Relaxed surfaces of CsZr9Se12 (P-62m)

Miller indices refer to the conventional cell with roughly a = 6.3 Å, c = 16.3 Å. A slab's termination, or an adsorbate's site, needn't be the most stable one. Unless it was free, the lattice is the bulk crystal's, which may come from another functional.

A (0001) slab (2 Cs, 24 Se and 18 Zr atoms), relaxed in r2SCAN:
44
Lattice="6.3357 0 0 0 10.9737 0 0 0 32.806" pbc="T T F"
Cs 0.185 0 8.494
Se 4.195 0 11.027
Se 4.205 3.651 11.146
Se 4.205 7.322 11.146
Se 1.079 1.823 11.19
Se 1.079 9.151 11.19
Se 1.015 5.487 11.264
Zr 3.201 5.487 12.746
Zr 6.208 0 12.805
Zr 3.241 1.754 12.793
Zr 6.285 3.565 12.789
Zr 6.285 7.409 12.789
Zr 3.241 9.22 12.793
Se 2.1 0 14.635
Se 2.115 3.641 14.612
Se 5.268 5.487 14.617
Se 2.115 7.333 14.612
Se 5.263 1.816 14.654
Se 5.263 9.158 14.654
Zr 6.333 0 16.428
Zr 3.156 1.827 16.414
Zr 6.324 3.66 16.392
Zr 3.165 5.487 16.378
Zr 6.324 7.314 16.392
Zr 3.156 9.147 16.414
Se 2.1 0 18.189
Se 5.283 1.846 18.194
Se 2.096 3.671 18.152
Se 5.268 5.487 18.171
Se 2.096 7.303 18.152
Se 5.283 9.128 18.194
Zr 3.117 1.922 20.017
Zr 0.073 3.733 20.012
Zr 3.04 5.487 20.001
Zr 0.073 7.241 20.012
Zr 3.117 9.052 20.017
Zr 0.034 0 20.06
Se 4.183 0 21.542
Se 4.247 3.664 21.615
Se 4.247 7.31 21.615
Se 1.038 1.836 21.66
Se 1.038 9.138 21.66
Se 1.027 5.487 21.779
Cs 3.353 5.487 24.312

A (0001) slab (1 Cs, 12 Se and 9 Zr atoms), relaxed in r2SCAN with the first 9 atoms held:
22
Lattice="6.3357 0 0 -3.1678 5.4869 0 0 0 29.836" pbc="T T F"
Zr 0 0 13.433
Zr 3.168 1.829 13.433
Zr 0 3.658 13.433
Se 2.111 0 15.207
Se -1.056 1.828 15.207
Se 2.112 3.658 15.207
Zr 0 0 17.046
Zr 3.168 1.829 17.043
Zr 0 3.658 17.043
Se 4.224 0 8.199
Se 1.056 1.829 8.199
Se -2.112 3.658 8.199
Zr 0 0 9.803
Zr 3.168 1.829 9.803
Zr 0 3.658 9.803
Se 2.112 0 11.655
Se -1.056 1.829 11.655
Se 2.112 3.658 11.655
Se 4.201 0 18.694
Se 1.067 1.848 18.694
Se -2.101 3.639 18.694
Cs 0 0 21.324
